Relaxed structures from a DFT study of Ir on Ru's site at the intrinsic stacking fault on (111) in Ru (Fm-3m)

They can include metastable forms, forms that only their symmetry keeps from distorting, and reference structures, such as a clean host or a free molecule. Many lattices were held, and may come from another functional. Learned potentials proposed many of the starting structures, and made any amorphous part.

A periodic cell with the fault and a point defect at one site (1 Ir and 131 Ru atoms), relaxed in r2SCAN:
132
Lattice="8.0307 -4.6366 0 0 9.2731 0 0 0 23.9451" pbc="T T T"
Ru 4.015 -2.318 0.048
Ru 6.692 -2.318 0.047
Ru 0 0 0.048
Ru 2.677 0 0.048
Ru 5.354 0 0.048
Ru 1.338 2.318 0.048
Ru 4.015 2.318 0.047
Ru 6.692 2.318 0.048
Ru 0 4.636 0.048
Ru 2.677 4.636 0.048
Ru 5.354 4.637 0.048
Ru 1.338 6.955 0.047
Ru 5.354 -3.091 2.229
Ru 1.338 -0.773 2.23
Ru 4.016 -0.773 2.231
Ru 6.692 -0.773 2.229
Ru 0 1.546 2.23
Ru 2.677 1.546 2.23
Ru 5.354 1.546 2.229
Ru 1.338 3.864 2.231
Ru 4.016 3.864 2.229
Ru 6.692 3.863 2.231
Ru 0 6.182 2.229
Ru 2.677 6.182 2.229
Ru 6.692 -3.863 4.419
Ru 5.352 -1.544 4.416
Ru 8.03 -1.546 4.419
Ru 1.338 0.773 4.419
Ru 4.016 0.774 4.419
Ru 6.692 0.773 4.418
Ru 2.678 3.091 4.419
Ru 5.356 3.092 4.416
Ru 1.338 5.407 4.416
Ru 4.015 5.409 4.418
Ru 0.001 7.727 4.419
Ru 2.676 7.727 4.419
Ru 4.016 -2.319 6.59
Ru 6.693 -2.319 6.592
Ru 2.678 -0.001 6.59
Ru 5.354 0 6.59
Ru 1.338 2.32 6.59
Ru 4.015 2.318 6.592
Ru 6.692 2.318 6.59
Ru 0 4.637 6.59
Ru 2.677 4.637 6.59
Ru 5.353 4.636 6.59
Ru 8.029 4.636 6.59
Ru 1.338 6.956 6.592
Ru 5.353 -3.091 8.796
Ru 8.023 -3.086 8.786
Ru 4.021 -0.776 8.796
Ru 6.692 -0.772 8.796
Ru 5.354 1.545 8.796
Ru 2.685 1.55 8.786
Ru 1.338 3.87 8.796
Ru 4.015 3.864 8.796
Ru 6.687 3.861 8.796
Ru -0.001 6.182 8.796
Ru 2.677 6.182 8.796
Ru 1.338 8.491 8.786
Ru 5.354 -1.546 10.961
Ru 8.027 -1.539 10.96
Ir 1.338 0.773 10.95
Ru 4.023 0.773 10.96
Ru 6.692 0.773 10.962
Ru 2.681 3.097 10.96
Ru 5.354 3.091 10.961
Ru 8.027 3.085 10.96
Ru 1.338 5.41 10.961
Ru 4.015 5.409 10.962
Ru 6.685 5.41 10.96
Ru 2.68 7.721 10.96
Ru 5.353 -3.091 13.071
Ru 8.028 -3.089 13.078
Ru 4.017 -0.773 13.071
Ru 6.692 -0.773 13.071
Ru 2.68 1.547 13.078
Ru 5.354 1.546 13.071
Ru 1.338 3.865 13.071
Ru 4.016 3.864 13.071
Ru 6.691 3.863 13.071
Ru 0 6.182 13.071
Ru 2.677 6.182 13.071
Ru 1.338 8.497 13.078
Ru 6.692 -3.863 15.231
Ru 5.353 -1.545 15.234
Ru 8.03 -1.546 15.231
Ru 1.338 0.773 15.238
Ru 4.015 0.774 15.231
Ru 6.692 0.773 15.234
Ru 2.678 3.09 15.231
Ru 5.354 3.091 15.234
Ru 1.338 5.409 15.234
Ru 4.015 5.409 15.234
Ru 0.001 7.727 15.231
Ru 2.676 7.727 15.231
Ru 4.016 -2.318 17.444
Ru 6.692 -2.318 17.443
Ru 2.678 -0.001 17.443
Ru 5.354 0 17.444
Ru 1.338 2.32 17.443
Ru 4.015 2.318 17.443
Ru 6.692 2.318 17.444
Ru 0 4.637 17.444
Ru 2.677 4.637 17.444
Ru 5.353 4.636 17.444
Ru 8.03 4.636 17.443
Ru 1.338 6.955 17.443
Ru 5.354 -3.091 19.617
Ru 1.338 -0.773 19.617
Ru 4.015 -0.773 19.617
Ru 6.693 -0.773 19.617
Ru 0 1.545 19.617
Ru 2.677 1.545 19.617
Ru 5.354 1.545 19.617
Ru 1.338 3.864 19.617
Ru 4.015 3.864 19.617
Ru 6.692 3.864 19.617
Ru 0 6.182 19.617
Ru 2.677 6.182 19.617
Ru 6.692 -3.864 21.807
Ru 2.677 -1.546 21.807
Ru 5.354 -1.546 21.807
Ru 1.338 0.773 21.807
Ru 4.016 0.773 21.807
Ru 6.692 0.773 21.808
Ru 0 3.091 21.807
Ru 2.677 3.091 21.807
Ru 5.354 3.091 21.807
Ru 1.338 5.409 21.807
Ru 4.015 5.409 21.808
Ru 0 7.727 21.807

A periodic cell with the fault and a point defect at one site (1 Ir and 131 Ru atoms), relaxed in r2SCAN:
132
Lattice="8.0307 -4.6366 0 0 9.2731 0 0 0 23.9451" pbc="T T T"
Ru 4.015 -2.318 0.046
Ru 6.692 -2.318 0.046
Ru 0 0 0.047
Ru 2.677 0 0.047
Ru 5.354 0 0.047
Ru 1.339 2.318 0.047
Ru 4.015 2.318 0.047
Ru 6.692 2.318 0.046
Ru 0 4.636 0.046
Ru 2.677 4.637 0.047
Ru 5.354 4.636 0.046
Ru 1.339 6.955 0.046
Ru 5.354 -3.091 2.231
Ru 1.339 -0.773 2.23
Ru 4.015 -0.773 2.23
Ru 6.69 -0.772 2.227
Ru 0 1.546 2.23
Ru 2.677 1.546 2.231
Ru 5.354 1.546 2.23
Ru 1.338 3.864 2.23
Ru 4.016 3.864 2.23
Ru 6.694 3.865 2.227
Ru 0 6.182 2.231
Ru 2.677 6.18 2.227
Ru 6.691 -3.863 4.418
Ru 2.677 -1.545 4.421
Ru 5.354 -1.547 4.418
Ru 1.338 0.773 4.42
Ru 4.015 0.773 4.42
Ru 6.693 0.773 4.418
Ru 0 3.091 4.421
Ru 2.677 3.091 4.42
Ru 5.354 3.091 4.421
Ru 1.338 5.41 4.418
Ru 4.016 5.41 4.418
Ru 0 7.727 4.418
Ru 4.015 -2.317 6.591
Ru 6.693 -2.319 6.591
Ru 2.677 -0.006 6.584
Ru 5.357 -0.002 6.592
Ru 1.333 2.321 6.584
Ru 4.021 2.321 6.584
Ru 6.691 2.318 6.591
Ru 0.001 4.636 6.591
Ru 2.677 4.641 6.592
Ru 5.353 4.636 6.591
Ru 8.027 4.635 6.592
Ru 1.339 6.956 6.591
Ru 5.354 -3.091 8.802
Ru 8.019 -3.092 8.799
Ru 4.022 -0.782 8.799
Ru 6.691 -0.772 8.799
Ir 2.677 1.546 8.792
Ru 5.365 1.544 8.799
Ru 1.334 3.874 8.799
Ru 4.02 3.874 8.799
Ru 6.693 3.864 8.799
Ru 0 6.182 8.802
Ru 2.677 6.181 8.799
Ru 1.332 8.491 8.799
Ru 6.692 -3.863 10.963
Ru 5.353 -1.546 10.963
Ru 8.03 -1.545 10.964
Ru 1.335 0.771 10.969
Ru 4.019 0.771 10.969
Ru 6.692 0.773 10.963
Ru 2.677 3.095 10.969
Ru 5.355 3.092 10.964
Ru 1.338 5.409 10.963
Ru 4.016 5.409 10.963
Ru 0 7.727 10.963
Ru 2.677 7.727 10.964
Ru 5.354 -3.091 13.07
Ru 1.338 -0.773 13.071
Ru 4.015 -0.773 13.071
Ru 6.693 -0.773 13.069
Ru 0 1.545 13.071
Ru 2.677 1.546 13.073
Ru 5.354 1.545 13.071
Ru 1.339 3.864 13.071
Ru 4.015 3.864 13.071
Ru 6.692 3.864 13.069
Ru 0 6.182 13.07
Ru 2.677 6.182 13.069
Ru 6.692 -3.864 15.232
Ru 2.677 -1.545 15.232
Ru 5.354 -1.546 15.232
Ru 1.339 0.773 15.232
Ru 4.015 0.773 15.232
Ru 6.693 0.773 15.232
Ru 0.001 3.091 15.232
Ru 2.677 3.091 15.232
Ru 5.353 3.091 15.232
Ru 1.338 5.41 15.232
Ru 4.015 5.41 15.232
Ru 0 7.727 15.232
Ru 4.016 -2.318 17.441
Ru 6.692 -2.319 17.441
Ru 0 0 17.442
Ru 2.677 0 17.442
Ru 5.354 0 17.442
Ru 1.338 2.318 17.442
Ru 4.015 2.318 17.442
Ru 6.692 2.318 17.441
Ru 0 4.637 17.441
Ru 2.677 4.637 17.442
Ru 5.354 4.637 17.441
Ru 1.338 6.955 17.441
Ru 5.354 -3.091 19.615
Ru 1.339 -0.773 19.615
Ru 4.015 -0.773 19.615
Ru 6.692 -0.773 19.615
Ru 0 1.546 19.615
Ru 2.677 1.546 19.616
Ru 5.354 1.546 19.615
Ru 1.338 3.864 19.615
Ru 4.016 3.864 19.615
Ru 6.692 3.864 19.615
Ru 0 6.182 19.615
Ru 2.677 6.182 19.615
Ru 6.692 -3.864 21.806
Ru 2.677 -1.545 21.806
Ru 5.354 -1.545 21.806
Ru 1.339 0.773 21.805
Ru 4.015 0.773 21.805
Ru 6.692 0.773 21.806
Ru 0 3.091 21.806
Ru 2.677 3.091 21.805
Ru 5.354 3.091 21.806
Ru 1.339 5.409 21.806
Ru 4.015 5.409 21.806
Ru 0 7.728 21.806

A periodic cell with the fault and a point defect at one site (1 Ir and 131 Ru atoms), relaxed in r2SCAN:
132
Lattice="8.0307 -4.6366 0 0 9.2731 0 0 0 23.9451" pbc="T T T"
Ru 4.014 -2.317 0.043
Ru 6.692 -2.319 0.046
Ru 0 0 0.047
Ru 2.677 0 0.046
Ru 5.354 0 0.045
Ru 1.339 2.318 0.046
Ru 4.017 2.319 0.043
Ru 6.693 2.318 0.046
Ru 0 4.635 0.043
Ru 2.677 4.637 0.045
Ru 5.354 4.637 0.046
Ru 1.338 6.955 0.046
Ru 5.356 -3.092 2.232
Ru 1.339 -0.773 2.231
Ru 4.017 -0.773 2.228
Ru 6.692 -0.771 2.228
Ru 0 1.546 2.231
Ru 2.675 1.544 2.232
Ru 5.352 1.544 2.228
Ru 1.339 3.866 2.228
Ru 4.013 3.863 2.228
Ru 6.692 3.864 2.231
Ru 0 6.184 2.232
Ru 2.678 6.181 2.228
Ru 6.686 -3.86 4.412
Ru 2.68 -1.547 4.419
Ru 5.356 -1.546 4.419
Ru 1.345 0.776 4.412
Ru 4.014 0.772 4.419
Ru 6.692 0.775 4.419
Ru 0 3.095 4.419
Ru 2.675 3.09 4.419
Ru 5.351 3.089 4.419
Ru 1.339 5.411 4.419
Ru 4.017 5.408 4.419
Ru 0 7.72 4.412
Ru 4.015 -2.318 6.592
Ru 6.687 -2.309 6.593
Ir 0 0 6.598
Ru 2.688 0 6.593
Ru 5.354 0 6.591
Ru 1.344 2.328 6.593
Ru 4.016 2.319 6.592
Ru 6.687 2.309 6.593
Ru 0 4.636 6.592
Ru 2.677 4.637 6.591
Ru 5.343 4.637 6.593
Ru 1.344 6.945 6.593
Ru 5.351 -3.09 8.801
Ru 1.344 -0.776 8.807
Ru 4.014 -0.772 8.801
Ru 6.692 -0.774 8.801
Ru 2.68 1.547 8.801
Ru 5.355 1.546 8.801
Ru 0 1.552 8.807
Ru 1.339 3.862 8.801
Ru 4.017 3.865 8.801
Ru 6.687 3.861 8.807
Ru 0 6.179 8.801
Ru 2.675 6.183 8.801
Ru 6.692 -3.864 10.962
Ru 2.678 -1.546 10.962
Ru 5.354 -1.545 10.963
Ru 1.339 0.773 10.962
Ru 4.016 0.773 10.963
Ru 6.692 0.772 10.963
Ru 0 3.092 10.962
Ru 2.677 3.091 10.963
Ru 5.353 3.091 10.962
Ru 1.338 5.409 10.963
Ru 4.015 5.409 10.963
Ru 0 7.727 10.962
Ru 5.354 -3.091 13.07
Ru 1.339 -0.773 13.07
Ru 4.015 -0.773 13.071
Ru 6.692 -0.773 13.071
Ru 0 1.546 13.07
Ru 2.677 1.546 13.07
Ru 5.354 1.546 13.071
Ru 1.338 3.864 13.071
Ru 4.015 3.864 13.071
Ru 6.692 3.864 13.07
Ru 0 6.182 13.07
Ru 2.677 6.182 13.071
Ru 6.693 -3.864 15.232
Ru 2.677 -1.545 15.232
Ru 5.354 -1.545 15.232
Ru 1.338 0.772 15.232
Ru 4.016 0.773 15.232
Ru 6.692 0.772 15.232
Ru 0 3.091 15.232
Ru 2.677 3.092 15.232
Ru 5.354 3.091 15.232
Ru 1.339 5.409 15.232
Ru 4.015 5.409 15.232
Ru 0 7.728 15.232
Ru 4.015 -2.318 17.441
Ru 6.692 -2.318 17.441
Ru 0 0 17.441
Ru 2.677 0 17.441
Ru 5.354 0 17.441
Ru 1.339 2.318 17.441
Ru 4.015 2.318 17.441
Ru 6.692 2.318 17.441
Ru 0 4.637 17.441
Ru 2.677 4.637 17.441
Ru 5.354 4.637 17.441
Ru 1.338 6.955 17.441
Ru 5.354 -3.091 19.615
Ru 1.338 -0.773 19.615
Ru 4.015 -0.773 19.615
Ru 6.692 -0.773 19.615
Ru 0 1.545 19.615
Ru 2.677 1.546 19.615
Ru 5.354 1.546 19.615
Ru 1.338 3.864 19.615
Ru 4.016 3.864 19.615
Ru 6.692 3.864 19.615
Ru 0 6.182 19.615
Ru 2.677 6.182 19.615
Ru 6.692 -3.864 21.806
Ru 2.677 -1.546 21.806
Ru 5.354 -1.546 21.804
Ru 1.338 0.773 21.806
Ru 4.015 0.773 21.804
Ru 6.692 0.773 21.804
Ru 0 3.091 21.806
Ru 2.677 3.091 21.804
Ru 5.354 3.091 21.806
Ru 1.338 5.41 21.804
Ru 4.016 5.409 21.804
Ru 0 7.728 21.806

A periodic cell with the fault and a point defect at one site (1 Ir and 131 Ru atoms), relaxed in r2SCAN:
132
Lattice="8.0307 -4.6366 0 0 9.2731 0 0 0 23.9451" pbc="T T T"
Ru 4.016 -2.317 0.046
Ru 6.694 -2.319 0.046
Ru 2.677 -0.007 0.037
Ru 5.356 -0.001 0.045
Ru 1.333 2.322 0.037
Ru 4.021 2.322 0.037
Ru 6.691 2.317 0.046
Ru 0.001 4.636 0.046
Ru 2.677 4.64 0.045
Ru 5.352 4.636 0.046
Ru 8.028 4.635 0.045
Ru 1.338 6.956 0.046
Ru 5.354 -3.091 2.231
Ru 8.02 -3.091 2.23
Ru 4.02 -0.782 2.23
Ru 6.692 -0.773 2.23
Ir 2.677 1.546 2.23
Ru 5.364 1.546 2.23
Ru 1.333 3.873 2.23
Ru 4.021 3.873 2.23
Ru 6.692 3.864 2.23
Ru 0 6.182 2.231
Ru 2.677 6.182 2.23
Ru 1.333 8.491 2.23
Ru 6.693 -3.863 4.422
Ru 5.352 -1.545 4.422
Ru 8.028 -1.544 4.422
Ru 1.333 0.769 4.43
Ru 4.021 0.769 4.43
Ru 6.691 0.774 4.422
Ru 2.677 3.098 4.43
Ru 5.357 3.093 4.422
Ru 1.338 5.408 4.422
Ru 4.016 5.408 4.422
Ru 0.001 7.728 4.422
Ru 2.677 7.724 4.422
Ru 6.691 -2.318 6.594
Ru 0.001 0.001 6.592
Ru 2.677 -0.001 6.592
Ru 5.353 0.001 6.592
Ru 8.03 0.001 6.594
Ru 1.338 2.319 6.592
Ru 4.016 2.319 6.592
Ru 6.693 2.319 6.594
Ru 2.677 4.635 6.592
Ru 5.355 4.637 6.594
Ru 1.339 6.954 6.594
Ru 4.015 6.954 6.594
Ru 5.354 -3.091 8.801
Ru 1.338 -0.772 8.801
Ru 4.016 -0.772 8.801
Ru 6.694 -0.774 8.804
Ru 0 1.545 8.801
Ru 2.677 1.546 8.8
Ru 5.354 1.545 8.801
Ru 1.339 3.864 8.801
Ru 4.015 3.864 8.801
Ru 6.69 3.863 8.804
Ru 0 6.182 8.801
Ru 2.677 6.184 8.804
Ru 6.692 -3.864 10.962
Ru 2.677 -1.546 10.962
Ru 5.354 -1.546 10.962
Ru 1.339 0.773 10.962
Ru 4.015 0.773 10.962
Ru 6.692 0.773 10.962
Ru 0 3.091 10.962
Ru 2.677 3.091 10.962
Ru 5.354 3.091 10.962
Ru 1.338 5.409 10.962
Ru 4.015 5.409 10.962
Ru 0 7.728 10.962
Ru 5.354 -3.091 13.069
Ru 1.339 -0.773 13.069
Ru 4.015 -0.773 13.069
Ru 6.692 -0.773 13.069
Ru 0 1.546 13.069
Ru 2.677 1.546 13.069
Ru 5.354 1.546 13.069
Ru 1.338 3.864 13.069
Ru 4.015 3.864 13.069
Ru 6.692 3.864 13.069
Ru 0 6.182 13.069
Ru 2.677 6.182 13.069
Ru 6.692 -3.864 15.232
Ru 2.677 -1.545 15.232
Ru 5.354 -1.545 15.232
Ru 1.339 0.773 15.232
Ru 4.015 0.773 15.232
Ru 6.692 0.773 15.232
Ru 0 3.091 15.232
Ru 2.677 3.091 15.232
Ru 5.354 3.091 15.232
Ru 1.339 5.409 15.232
Ru 4.015 5.409 15.232
Ru 0 7.728 15.232
Ru 4.015 -2.318 17.439
Ru 6.692 -2.318 17.439
Ru 0 0 17.441
Ru 2.677 0 17.44
Ru 5.354 0 17.441
Ru 1.339 2.318 17.44
Ru 4.015 2.318 17.44
Ru 6.692 2.318 17.439
Ru 0 4.637 17.439
Ru 2.677 4.637 17.441
Ru 5.354 4.637 17.439
Ru 1.338 6.955 17.439
Ru 5.354 -3.091 19.614
Ru 1.339 -0.773 19.614
Ru 4.015 -0.773 19.614
Ru 6.691 -0.772 19.612
Ru 0 1.546 19.614
Ru 2.677 1.546 19.615
Ru 5.354 1.546 19.614
Ru 1.338 3.864 19.614
Ru 4.016 3.864 19.614
Ru 6.694 3.865 19.612
Ru 0 6.182 19.614
Ru 2.677 6.18 19.612
Ru 6.692 -3.864 21.804
Ru 2.677 -1.544 21.806
Ru 5.354 -1.546 21.804
Ru 1.338 0.772 21.806
Ru 4.016 0.772 21.806
Ru 6.693 0.773 21.804
Ru 0.001 3.09 21.806
Ru 2.677 3.092 21.806
Ru 5.353 3.09 21.806
Ru 1.338 5.41 21.804
Ru 4.016 5.41 21.804
Ru 0 7.727 21.804

A periodic cell with the fault and a point defect at one site (1 Ir and 131 Ru atoms), relaxed in r2SCAN:
132
Lattice="8.0307 -4.6366 0 0 9.2731 0 0 0 23.9451" pbc="T T T"
Ru 4.015 -2.318 0.044
Ru 6.687 -2.31 0.044
Ir 0 0 0.044
Ru 2.687 0 0.044
Ru 5.354 0 0.044
Ru 1.343 2.327 0.044
Ru 4.015 2.318 0.044
Ru 6.687 2.31 0.044
Ru 0 4.637 0.044
Ru 2.677 4.637 0.044
Ru 5.344 4.637 0.044
Ru 1.343 6.946 0.044
Ru 5.351 -3.09 2.23
Ru 1.344 -0.776 2.238
Ru 4.013 -0.772 2.229
Ru 6.693 -0.775 2.229
Ru 2.679 1.547 2.23
Ru 5.355 1.547 2.229
Ru 0 1.551 2.238
Ru 1.338 3.862 2.229
Ru 4.017 3.864 2.229
Ru 6.687 3.861 2.238
Ru 0 6.179 2.23
Ru 2.675 6.184 2.229
Ru 6.692 -3.864 4.419
Ru 2.675 -1.545 4.419
Ru 5.353 -1.545 4.421
Ru 1.339 0.773 4.419
Ru 4.017 0.773 4.421
Ru 6.692 0.771 4.421
Ru 0 3.089 4.419
Ru 2.678 3.092 4.421
Ru 5.355 3.092 4.419
Ru 1.339 5.408 4.421
Ru 4.014 5.41 4.421
Ru 0 7.727 4.419
Ru 4.016 -2.319 6.596
Ru 6.693 -2.318 6.593
Ru 0 0 6.592
Ru 2.677 0 6.593
Ru 5.354 0 6.592
Ru 1.338 2.319 6.593
Ru 4.014 2.318 6.596
Ru 6.692 2.318 6.593
Ru 0 4.638 6.596
Ru 2.677 4.637 6.592
Ru 5.354 4.636 6.593
Ru 1.339 6.955 6.593
Ru 5.354 -3.091 8.801
Ru 1.338 -0.773 8.801
Ru 4.015 -0.773 8.801
Ru 6.693 -0.773 8.801
Ru 0 1.545 8.801
Ru 2.677 1.546 8.801
Ru 5.354 1.546 8.801
Ru 1.338 3.864 8.801
Ru 4.015 3.864 8.801
Ru 6.692 3.864 8.801
Ru 0 6.182 8.801
Ru 2.677 6.182 8.801
Ru 6.692 -3.864 10.963
Ru 2.677 -1.546 10.963
Ru 5.354 -1.546 10.963
Ru 1.338 0.773 10.963
Ru 4.015 0.773 10.963
Ru 6.692 0.773 10.963
Ru 0 3.091 10.963
Ru 2.677 3.091 10.963
Ru 5.354 3.091 10.963
Ru 1.338 5.41 10.963
Ru 4.016 5.409 10.963
Ru 0 7.728 10.963
Ru 5.354 -3.091 13.071
Ru 1.338 -0.773 13.071
Ru 4.015 -0.773 13.071
Ru 6.692 -0.773 13.071
Ru 0 1.545 13.071
Ru 2.677 1.546 13.071
Ru 5.354 1.546 13.071
Ru 1.338 3.863 13.071
Ru 4.016 3.864 13.071
Ru 6.692 3.864 13.071
Ru 0 6.182 13.071
Ru 2.677 6.182 13.071
Ru 6.692 -3.864 15.233
Ru 2.677 -1.546 15.233
Ru 5.354 -1.546 15.233
Ru 1.338 0.773 15.233
Ru 4.015 0.773 15.233
Ru 6.693 0.773 15.233
Ru 0 3.091 15.233
Ru 2.677 3.091 15.233
Ru 5.354 3.091 15.233
Ru 1.338 5.409 15.233
Ru 4.015 5.41 15.233
Ru 0 7.728 15.233
Ru 4.014 -2.318 17.438
Ru 6.692 -2.318 17.441
Ru 0 0 17.442
Ru 2.677 0 17.441
Ru 5.354 0 17.441
Ru 1.339 2.318 17.441
Ru 4.016 2.319 17.438
Ru 6.693 2.318 17.441
Ru 0 4.635 17.438
Ru 2.677 4.637 17.441
Ru 5.354 4.637 17.441
Ru 1.338 6.955 17.441
Ru 5.355 -3.092 19.615
Ru 1.339 -0.773 19.615
Ru 4.017 -0.773 19.613
Ru 6.692 -0.771 19.613
Ru 0 1.546 19.615
Ru 2.675 1.545 19.615
Ru 5.353 1.545 19.613
Ru 1.339 3.865 19.613
Ru 4.014 3.863 19.613
Ru 6.692 3.864 19.615
Ru 0 6.184 19.615
Ru 2.678 6.181 19.613
Ru 6.687 -3.861 21.796
Ru 2.679 -1.547 21.804
Ru 5.355 -1.547 21.804
Ru 1.344 0.776 21.796
Ru 4.013 0.772 21.804
Ru 6.693 0.775 21.804
Ru 0 3.094 21.804
Ru 2.675 3.09 21.804
Ru 5.351 3.09 21.804
Ru 1.338 5.411 21.804
Ru 4.017 5.409 21.804
Ru 0 7.722 21.796
